Relaxed structures from a DFT study of the etch step (*C)3Si(OH) + HBr(g) → (*C)2SiBr(OH) + *CH (HBr breaking the Si-C back bond) on 4H-SiC(0001), with one OH on each top Si atom

They can include metastable forms, forms that only their symmetry keeps from distorting, and reference structures, such as a clean host or a free molecule. Many lattices were held, and may come from another functional. Learned potentials proposed many of the starting structures, and made any amorphous part.

A slab (1 Br, 48 C, 25 H, 12 O and 48 Si atoms), relaxed in r2SCAN+rVV10 with the first 36 atoms held:
134
Lattice="10.6518 0 0 -5.3259 9.2248 0 0 0 27.5" pbc="T T F"
H 0 0 6
H 5.326 0 6
H 2.663 1.538 6
H 7.989 1.538 6
H 0 3.075 6
H 5.326 3.075 6
H -2.663 4.613 6
H 2.663 4.613 6
H 0 6.15 6
H 5.326 6.15 6
H -2.663 7.688 6
H 2.663 7.688 6
C 0 0 7.098
C 5.326 0 7.098
C 2.663 1.537 7.098
C 7.989 1.537 7.098
C 0 3.075 7.098
C 5.326 3.075 7.098
C -2.663 4.612 7.098
C 2.663 4.612 7.098
C 0 6.15 7.098
C 5.326 6.15 7.098
C -2.663 7.687 7.098
C 2.663 7.687 7.098
Si 3.551 0 7.729
Si 8.877 0 7.729
Si 0.888 1.537 7.729
Si 6.214 1.537 7.729
Si -1.775 3.075 7.729
Si 3.551 3.075 7.729
Si 0.888 4.612 7.729
Si 6.213 4.612 7.729
Si -1.775 6.15 7.729
Si 3.551 6.15 7.729
Si -4.438 7.687 7.729
Si 0.888 7.687 7.729
C 3.55 0.002 9.602
C 8.873 0.005 9.617
C 0.886 1.545 9.617
C 6.218 1.534 9.619
C -1.779 3.08 9.632
C 3.564 3.076 9.614
C 0.888 4.607 9.618
C 6.22 4.614 9.623
C -1.779 6.145 9.622
C 3.549 6.15 9.602
C -4.44 7.691 9.608
C 0.881 7.677 9.614
Si -0.001 0.006 10.237
Si 2.668 1.541 10.23
Si 2.669 4.612 10.234
Si 5.321 6.152 10.229
Si -2.663 7.692 10.229
Si 2.659 7.684 10.229
Si -0.004 9.219 10.232
Si 7.989 1.543 10.265
Si -0.006 3.079 10.264
Si 5.343 3.074 10.254
Si -2.663 4.614 10.279
Si -0.006 6.135 10.255
C 0.002 0.006 12.112
C 2.675 1.545 12.099
C 5.356 3.073 12.147
C 2.673 4.611 12.106
C -0.011 6.124 12.147
C 5.311 6.157 12.098
C -2.663 7.701 12.099
C 2.655 7.68 12.099
C -0.008 9.213 12.103
C 7.99 1.543 12.167
C -0.008 3.08 12.162
C -2.671 4.631 12.203
Si 1.782 0.017 12.729
Si 4.452 1.533 12.742
Si 1.789 3.076 12.74
Si 4.449 4.608 12.746
Si 1.774 6.138 12.743
Si 7.069 6.2 12.737
Si -0.892 7.672 12.746
Si 4.428 7.697 12.727
Si 1.761 9.206 12.731
Si -0.876 1.529 12.793
Si 7.122 3.086 12.852
Si -0.903 4.601 12.858
C 1.79 0.043 14.605
C 4.477 1.516 14.617
C 1.834 3.066 14.6
C 4.472 4.596 14.625
C 1.78 6.116 14.619
C 6.983 6.333 14.62
C -0.899 7.645 14.625
C 4.409 7.711 14.603
C 1.737 9.149 14.599
C -0.871 1.507 14.698
C 7.14 3.013 14.812
C -0.85 4.555 14.822
H 7.512 5.409 14.831
Si 2.724 1.547 15.213
Si 2.699 4.599 15.234
Si 5.232 6.184 15.239
Si 2.645 7.649 15.204
Si -2.659 7.77 15.234
Si -0.014 9.184 15.241
Si 7.973 1.372 15.28
Si 5.331 3.05 15.307
Si 0.021 6.137 15.306
Si -5.299 9.209 15.254
Si 0.13 2.999 15.355
Si -2.344 4.061 15.876
O 0.067 0.008 16.896
O 7.816 1.087 16.914
O 2.9 1.569 16.859
O 0.727 2.987 16.938
O 5.273 3.078 16.942
O 2.776 4.635 16.874
O 0.043 6.148 16.947
O 4.945 6.293 16.864
O 2.604 7.701 16.868
O -2.68 8 16.872
O 0.005 9.124 16.882
O -1.619 3.062 16.951
H 7.786 0.141 17.184
H 3.368 7.209 17.233
H 2.083 1.906 17.272
H 8.542 2.244 17.308
H 4.479 2.639 17.291
H 1.976 4.232 17.256
H 4.907 5.434 17.311
H 0.598 6.843 17.333
H -4.502 8.746 17.264
H -0.889 9.093 17.26
H -2.526 7.185 17.385
H -0.021 3.026 17.551
Br 7.53 5.179 17.734

A slab (1 Br, 48 C, 25 H, 12 O and 48 Si atoms), relaxed in r2SCAN+rVV10 with the first 36 atoms held:
134
Lattice="10.6518 0 0 -5.3259 9.2248 0 0 0 27.5" pbc="T T F"
H 0 0 6
H 5.326 0 6
H 2.663 1.538 6
H 7.989 1.538 6
H 0 3.075 6
H 5.326 3.075 6
H -2.663 4.613 6
H 2.663 4.613 6
H 0 6.15 6
H 5.326 6.15 6
H -2.663 7.688 6
H 2.663 7.688 6
C 0 0 7.098
C 5.326 0 7.098
C 2.663 1.537 7.098
C 7.989 1.537 7.098
C 0 3.075 7.098
C 5.326 3.075 7.098
C -2.663 4.612 7.098
C 2.663 4.612 7.098
C 0 6.15 7.098
C 5.326 6.15 7.098
C -2.663 7.687 7.098
C 2.663 7.687 7.098
Si 3.551 0 7.729
Si 8.877 0 7.729
Si 0.888 1.537 7.729
Si 6.214 1.537 7.729
Si -1.775 3.075 7.729
Si 3.551 3.075 7.729
Si 0.888 4.612 7.729
Si 6.213 4.612 7.729
Si -1.775 6.15 7.729
Si 3.551 6.15 7.729
Si -4.438 7.687 7.729
Si 0.888 7.687 7.729
C 3.551 0.002 9.602
C 8.872 0.005 9.617
C 0.886 1.544 9.616
C 6.218 1.534 9.619
C -1.779 3.081 9.631
C 3.563 3.077 9.614
C 0.887 4.607 9.619
C 6.22 4.613 9.621
C -1.779 6.146 9.623
C 3.55 6.15 9.602
C -4.44 7.691 9.609
C 0.881 7.676 9.615
Si -0.003 0.006 10.237
Si 2.668 1.541 10.229
Si 2.668 4.613 10.234
Si 5.322 6.152 10.229
Si -2.662 7.694 10.23
Si 2.659 7.683 10.23
Si -0.003 9.218 10.234
Si 7.989 1.544 10.265
Si -0.006 3.078 10.263
Si 5.342 3.073 10.253
Si -2.664 4.615 10.278
Si -0.007 6.135 10.256
C -0.002 0.004 12.113
C 2.675 1.545 12.097
C 5.355 3.072 12.144
C 2.673 4.615 12.106
C -0.013 6.122 12.15
C 5.313 6.155 12.098
C -2.661 7.707 12.101
C 2.654 7.678 12.1
C -0.005 9.212 12.107
C 7.99 1.546 12.166
C -0.008 3.076 12.161
C -2.673 4.633 12.199
Si 1.777 0.021 12.73
Si 4.451 1.533 12.74
Si 1.792 3.078 12.734
Si 4.449 4.607 12.744
Si 1.771 6.139 12.749
Si -3.58 6.206 12.738
Si -0.89 7.672 12.75
Si 4.426 7.691 12.729
Si 1.767 9.206 12.733
Si -0.88 1.525 12.793
Si 7.121 3.089 12.851
Si -0.906 4.596 12.854
C 1.782 0.052 14.609
C 4.476 1.512 14.616
C 1.843 3.068 14.594
C 4.47 4.591 14.622
C 1.774 6.116 14.628
C -3.656 6.348 14.618
C -0.89 7.644 14.635
C 4.407 7.694 14.601
C 1.752 9.151 14.598
C 9.782 1.497 14.708
C 7.138 3.018 14.807
C -0.854 4.541 14.809
H -3.104 5.438 14.829
Si 2.725 1.549 15.218
Si 2.699 4.604 15.229
Si 5.247 6.172 15.243
Si 2.648 7.643 15.239
Si -2.644 7.787 15.24
Si 0.001 9.184 15.224
Si 5.348 9.179 15.245
Si 7.976 1.376 15.289
Si 0.138 2.995 15.32
Si 5.332 3.05 15.3
Si 0.02 6.127 15.31
Si -2.35 4.072 15.877
O 7.843 1.039 16.922
O 2.881 1.607 16.865
O 0.679 2.968 16.919
O 5.285 3.083 16.94
O 2.739 4.667 16.88
O 0.141 6.156 16.947
O 5.017 6.225 16.862
O 2.655 7.65 16.88
O -2.456 8.032 16.861
O -5.17 9.062 16.891
O 0.083 9.208 16.868
O -1.679 3.053 16.977
H 7.071 0.501 17.195
H 2.064 1.976 17.254
H 4.487 2.648 17.291
H 1.929 4.275 17.252
H 4.996 5.36 17.295
H 2.661 6.753 17.251
H -3.27 8.352 17.286
H 4.759 8.56 17.302
H -0.755 8.969 17.297
H 8.407 2.306 17.351
H -0.691 6.247 17.435
H -0.099 2.981 17.5
Br -3.006 5.311 17.682

A slab (1 Br, 48 C, 25 H, 12 O and 48 Si atoms), relaxed in r2SCAN+rVV10 with the first 36 atoms held:
134
Lattice="10.6518 0 0 -5.3259 9.2248 0 0 0 27.5" pbc="T T F"
H 0 0 6
H 5.326 0 6
H 2.663 1.538 6
H 7.989 1.538 6
H 0 3.075 6
H 5.326 3.075 6
H -2.663 4.613 6
H 2.663 4.613 6
H 0 6.15 6
H 5.326 6.15 6
H -2.663 7.688 6
H 2.663 7.688 6
C 0 0 7.098
C 5.326 0 7.098
C 2.663 1.537 7.098
C 7.989 1.537 7.098
C 0 3.075 7.098
C 5.326 3.075 7.098
C -2.663 4.612 7.098
C 2.663 4.612 7.098
C 0 6.15 7.098
C 5.326 6.15 7.098
C -2.663 7.687 7.098
C 2.663 7.687 7.098
Si 3.551 0 7.729
Si 8.877 0 7.729
Si 0.888 1.537 7.729
Si 6.214 1.537 7.729
Si -1.775 3.075 7.729
Si 3.551 3.075 7.729
Si 0.888 4.612 7.729
Si 6.213 4.612 7.729
Si -1.775 6.15 7.729
Si 3.551 6.15 7.729
Si -4.438 7.687 7.729
Si 0.888 7.687 7.729
C 3.551 0.001 9.603
C 8.874 0.005 9.618
C 0.885 1.544 9.617
C 6.218 1.534 9.617
C -1.78 3.081 9.632
C 3.563 3.074 9.614
C 0.888 4.607 9.617
C 6.22 4.614 9.623
C -1.78 6.147 9.623
C 3.55 6.15 9.602
C -4.44 7.691 9.609
C 0.882 7.677 9.614
Si -0.001 0.006 10.241
Si 2.667 1.538 10.231
Si 2.669 4.611 10.231
Si 5.323 6.153 10.231
Si -2.664 7.693 10.233
Si 2.66 7.684 10.228
Si -0.002 9.219 10.231
Si 7.988 1.544 10.263
Si -0.007 3.08 10.263
Si 5.342 3.073 10.252
Si -2.664 4.616 10.28
Si -0.007 6.134 10.253
C 0 0.005 12.119
C 2.673 1.54 12.1
C 5.355 3.072 12.143
C 2.674 4.61 12.101
C -0.011 6.122 12.143
C 5.313 6.157 12.102
C -2.664 7.705 12.106
C 2.656 7.679 12.097
C -0.005 9.213 12.102
C 7.988 1.545 12.163
C -0.009 3.079 12.16
C -2.673 4.634 12.204
Si 1.777 0.017 12.746
Si 4.451 1.533 12.738
Si 1.791 3.075 12.732
Si 4.449 4.607 12.743
Si 1.774 6.136 12.738
Si -3.581 6.205 12.747
Si -0.89 7.672 12.744
Si 4.426 7.694 12.734
Si 1.766 9.205 12.728
Si -0.882 1.529 12.79
Si 7.12 3.088 12.849
Si -0.904 4.601 12.856
C 1.781 0.041 14.635
C 4.476 1.513 14.613
C 1.84 3.06 14.588
C 4.472 4.591 14.619
C 1.782 6.11 14.607
C 6.989 6.341 14.637
C -0.89 7.643 14.618
C 4.406 7.702 14.61
C 1.748 9.149 14.596
C 9.775 1.506 14.694
C 7.138 3.018 14.806
C -0.851 4.551 14.822
H 7.518 5.414 14.836
Si 2.723 1.544 15.221
Si 2.697 4.593 15.226
Si 5.234 6.176 15.246
Si 2.643 7.639 15.219
Si -0.006 9.179 15.208
Si 7.976 1.378 15.28
Si 0.138 2.993 15.329
Si 5.331 3.049 15.296
Si 0.03 6.133 15.304
Si -2.642 7.774 15.268
Si 5.34 9.197 15.267
Si -2.348 4.073 15.873
O 7.844 1.047 16.922
O 2.942 1.565 16.859
O 0.697 2.946 16.913
O 5.284 3.058 16.936
O 2.745 4.599 16.869
O 0.08 6.148 16.942
O 4.927 6.23 16.867
O 2.605 7.6 16.874
O -2.512 8.024 16.883
O -5.259 9.18 16.906
O 0.097 9.159 16.859
O -1.664 3.066 16.972
H 7.033 0.563 17.187
H 1.979 4.102 17.218
H 3.247 6.934 17.194
H 2.105 1.641 17.341
H 8.421 2.325 17.348
H 4.462 2.662 17.278
H 4.946 5.361 17.296
H 0.781 6.719 17.299
H -0.768 9.017 17.282
H 4.545 8.993 17.332
H -2.523 7.223 17.433
H -0.063 3 17.512
Br 7.534 5.214 17.728

A slab (1 Br, 48 C, 25 H, 12 O and 48 Si atoms), relaxed in r2SCAN+rVV10 with the first 36 atoms held:
134
Lattice="10.6518 0 0 -5.3259 9.2248 0 0 0 27.5" pbc="T T F"
H 0 0 6
H 5.326 0 6
H 2.663 1.538 6
H 7.989 1.538 6
H 0 3.075 6
H 5.326 3.075 6
H -2.663 4.613 6
H 2.663 4.613 6
H 0 6.15 6
H 5.326 6.15 6
H -2.663 7.688 6
H 2.663 7.688 6
C 0 0 7.098
C 5.326 0 7.098
C 2.663 1.537 7.098
C 7.989 1.537 7.098
C 0 3.075 7.098
C 5.326 3.075 7.098
C -2.663 4.612 7.098
C 2.663 4.612 7.098
C 0 6.15 7.098
C 5.326 6.15 7.098
C -2.663 7.687 7.098
C 2.663 7.687 7.098
Si 3.551 0 7.729
Si 8.876 0 7.729
Si 0.888 1.537 7.729
Si 6.214 1.537 7.729
Si -1.775 3.075 7.729
Si 3.551 3.075 7.729
Si 0.888 4.612 7.729
Si 6.214 4.612 7.729
Si -1.775 6.15 7.729
Si 3.551 6.15 7.729
Si -4.438 7.687 7.729
Si 0.888 7.687 7.729
C 3.551 0.002 9.602
C 8.872 0.005 9.617
C 0.886 1.544 9.617
C 6.219 1.534 9.619
C -1.779 3.082 9.632
C 3.564 3.077 9.614
C 0.889 4.606 9.619
C 6.22 4.614 9.623
C -1.779 6.146 9.623
C 3.551 6.15 9.602
C -4.44 7.691 9.61
C 0.881 7.676 9.614
Si -0.003 0.005 10.238
Si 2.668 1.541 10.228
Si 2.67 4.612 10.233
Si 5.322 6.153 10.232
Si -2.662 7.693 10.23
Si 2.66 7.683 10.229
Si -0.003 9.218 10.231
Si 7.99 1.545 10.264
Si -0.006 3.077 10.263
Si 5.343 3.074 10.255
Si -2.664 4.617 10.281
Si -0.007 6.134 10.254
C -0.002 0.003 12.114
C 2.675 1.544 12.095
C 5.356 3.072 12.146
C 2.677 4.613 12.105
C -0.012 6.121 12.147
C 5.312 6.158 12.103
C -2.662 7.705 12.102
C 2.654 7.678 12.097
C -0.006 9.212 12.103
C 7.993 1.547 12.164
C -0.008 3.076 12.161
C -2.673 4.635 12.202
Si 1.778 0.021 12.728
Si 4.452 1.532 12.739
Si 1.793 3.076 12.731
Si 4.453 4.608 12.75
Si 1.773 6.136 12.742
Si -3.582 6.208 12.746
Si -0.89 7.67 12.745
Si 4.423 7.693 12.734
Si 1.767 9.208 12.725
Si -0.877 1.524 12.795
Si 7.123 3.09 12.853
Si -0.905 4.596 12.854
C 1.784 0.052 14.603
C 4.478 1.51 14.613
C 1.844 3.065 14.59
C 4.479 4.59 14.629
C 1.777 6.108 14.62
C -3.659 6.354 14.631
C -0.887 7.64 14.63
C 4.402 7.696 14.61
C 1.752 9.152 14.584
C -0.864 1.496 14.712
C 7.146 3.02 14.804
C -0.851 4.541 14.811
H -3.114 5.44 14.844
Si 2.727 1.548 15.216
Si 2.708 4.594 15.219
Si 2.645 7.639 15.231
Si -2.64 7.792 15.242
Si -5.3 9.178 15.249
Si 0.005 9.182 15.21
Si 7.978 1.375 15.283
Si 0.142 2.998 15.324
Si 5.344 3.043 15.309
Si 0.027 6.123 15.29
Si 5.249 6.173 15.266
Si -2.343 4.07 15.885
O 7.837 1.042 16.916
O 2.872 1.605 16.863
O 0.69 2.997 16.921
O 5.342 3.005 16.942
O 2.831 4.618 16.866
O 0.21 6.183 16.936
O 5.103 6.225 16.89
O 2.666 7.588 16.87
O -2.441 8.066 16.857
O -5.157 9.062 16.895
O 0.104 9.168 16.86
O -1.67 3.042 16.974
H 7.023 0.566 17.185
H 2.064 2.004 17.243
H 4.378 5.683 17.244
H 8.414 2.286 17.337
H 4.512 2.66 17.308
H 2.009 4.334 17.296
H 1.884 7.159 17.252
H -3.244 8.423 17.272
H 4.886 8.42 17.297
H -0.753 8.98 17.28
H -0.618 6.189 17.445
H -0.09 2.993 17.502
Br -2.937 5.339 17.673
